Relaxed structures: Fm-3m SrS(100) on F-43m InP(110)

4 cells of SrS(100) on 3 of InP(110), with [001] along [001]; the film is strained by +3.6% and −2.3% in the plane and +0.0% along its normal. The learned potential PET-MAD placed the film on the substrate, for up to three pairs of terminations. DFT then relaxed up to 6 Å on each side of the interface, with the rest of the substrate held and the rest of the film rigid, and the same atoms of each slab alone.

The interface (33 In, 33 P, 24 S and 24 Sr atoms), relaxed in r2SCAN+rVV10:
114
Lattice="0 5.886 0 -12.4861 0 0 0 0 53.76" pbc="T T F"
P -10.407 4.235 7.318
P -6.245 4.235 7.318
P -2.083 4.235 7.318
In -8.327 5.468 7.979
In -4.165 5.468 7.979
In -0.003 5.468 7.979
In -10.403 2.93 9.538
In -6.24 2.93 9.538
In -2.079 2.93 9.538
P -12.484 1.466 9.638
P -8.322 1.466 9.638
P -4.16 1.466 9.638
P -10.404 4.383 11.672
P -6.242 4.383 11.672
P -2.08 4.383 11.672
In -12.484 5.865 11.732
In -8.322 5.865 11.732
In -4.16 5.865 11.732
P -8.324 1.472 13.778
P -4.162 1.472 13.778
P 0 1.472 13.778
In -10.405 2.943 13.778
In -6.243 2.943 13.778
In -2.081 2.943 13.778
In -8.324 0 15.859
In -4.162 0 15.859
In 0 0 15.859
P -10.405 4.415 15.859
P -6.243 4.415 15.859
P -2.081 4.415 15.859
P -8.324 1.472 17.94
P -4.162 1.472 17.94
P 0 1.472 17.94
In -10.405 2.943 17.94
In -6.243 2.943 17.94
In -2.081 2.943 17.94
In -8.324 0 20.021
In -4.162 0 20.021
In 0 0 20.021
P -10.405 4.415 20.021
P -6.243 4.415 20.021
P -2.081 4.415 20.021
P -8.324 1.472 22.102
P -4.162 1.472 22.102
P 0 1.472 22.102
In -10.405 2.943 22.102
In -6.243 2.943 22.102
In -2.081 2.943 22.102
In -12.465 5.849 24.134
In -4.185 5.848 24.133
In -8.325 0.041 24.24
P -10.38 4.395 24.203
P -6.27 4.395 24.202
P -2.082 4.398 24.177
P -12.451 1.468 26.202
P -4.201 1.468 26.201
In -2.083 2.866 26.232
P -8.326 1.478 26.398
In -10.374 2.984 26.353
In -6.278 2.983 26.352
In -4.134 5.463 27.833
In -0.035 5.464 27.835
P -2.084 4.153 28.421
In -8.326 5.693 28.378
P -10.428 4.283 28.546
P -6.226 4.281 28.546
S -8.321 0.065 31.089
Sr -8.319 2.96 31.318
Sr -2.076 2.87 31.44
Sr -11.502 5.744 31.493
Sr -5.136 5.744 31.492
S -2.075 5.839 31.494
S -11.474 2.777 31.565
S -5.164 2.778 31.564
Sr -11.453 2.839 34.45
Sr -5.186 2.839 34.449
S -8.319 2.89 34.353
Sr -8.319 5.831 34.431
Sr -2.076 5.806 34.445
S -2.076 2.866 34.472
S -11.392 5.779 34.453
S -5.247 5.779 34.452
S -11.441 2.857 37.445
Sr -8.319 2.857 37.445
S -5.198 2.857 37.445
Sr -2.076 2.857 37.445
Sr -11.441 5.8 37.445
S -8.319 5.8 37.445
Sr -5.198 5.8 37.445
S -2.076 5.8 37.445
Sr -11.441 2.857 40.459
S -8.319 2.857 40.459
Sr -5.198 2.857 40.459
S -2.076 2.857 40.459
S -11.441 5.8 40.459
Sr -8.319 5.8 40.459
S -5.198 5.8 40.459
Sr -2.076 5.8 40.459
S -11.44 2.862 43.458
Sr -8.311 2.859 43.474
S -5.197 2.862 43.458
Sr -2.068 2.859 43.474
Sr -11.433 5.802 43.474
S -8.318 5.805 43.458
Sr -5.19 5.802 43.474
S -2.075 5.805 43.458
Sr -11.438 2.858 46.408
Sr -5.195 2.858 46.408
Sr -8.317 5.801 46.408
Sr -2.074 5.801 46.408
S -8.316 2.86 46.455
S -2.073 2.86 46.455
S -11.437 5.803 46.455
S -5.194 5.803 46.455

The strained slab of Fm-3m SrS(100) alone (24 S and 24 Sr atoms), relaxed in r2SCAN+rVV10:
48
Lattice="0 5.886 0 -12.4861 0 0 0 0 28.8" pbc="T T F"
S -11.438 2.844 6.894
Sr -8.319 2.842 6.944
S -5.196 2.841 6.893
Sr -2.073 2.842 6.942
Sr -11.434 5.787 6.944
S -8.322 5.786 6.894
Sr -5.194 5.784 6.943
S -2.072 5.787 6.894
Sr -11.441 2.844 9.878
S -8.32 2.844 9.896
Sr -5.197 2.843 9.877
S -2.076 2.844 9.896
S -11.441 5.787 9.896
Sr -8.319 5.785 9.878
S -5.198 5.787 9.896
Sr -2.076 5.786 9.877
S -11.443 2.844 12.896
Sr -8.321 2.844 12.896
S -5.199 2.844 12.896
Sr -2.078 2.844 12.896
Sr -11.443 5.787 12.896
S -8.321 5.787 12.896
Sr -5.199 5.787 12.896
S -2.078 5.787 12.896
Sr -11.443 2.844 15.91
S -8.321 2.844 15.91
Sr -5.199 2.844 15.91
S -2.078 2.844 15.91
S -11.443 5.787 15.91
Sr -8.321 5.787 15.91
S -5.199 5.787 15.91
Sr -2.078 5.787 15.91
S -11.442 2.848 18.91
Sr -8.313 2.846 18.926
S -5.199 2.848 18.91
Sr -2.07 2.846 18.926
Sr -11.435 5.789 18.926
S -8.32 5.791 18.91
Sr -5.192 5.789 18.926
S -2.077 5.791 18.91
Sr -11.44 2.845 21.859
S -8.318 2.847 21.907
Sr -5.197 2.845 21.859
S -2.074 2.847 21.907
S -11.439 5.79 21.907
Sr -8.318 5.788 21.859
S -5.196 5.79 21.907
Sr -2.075 5.788 21.859
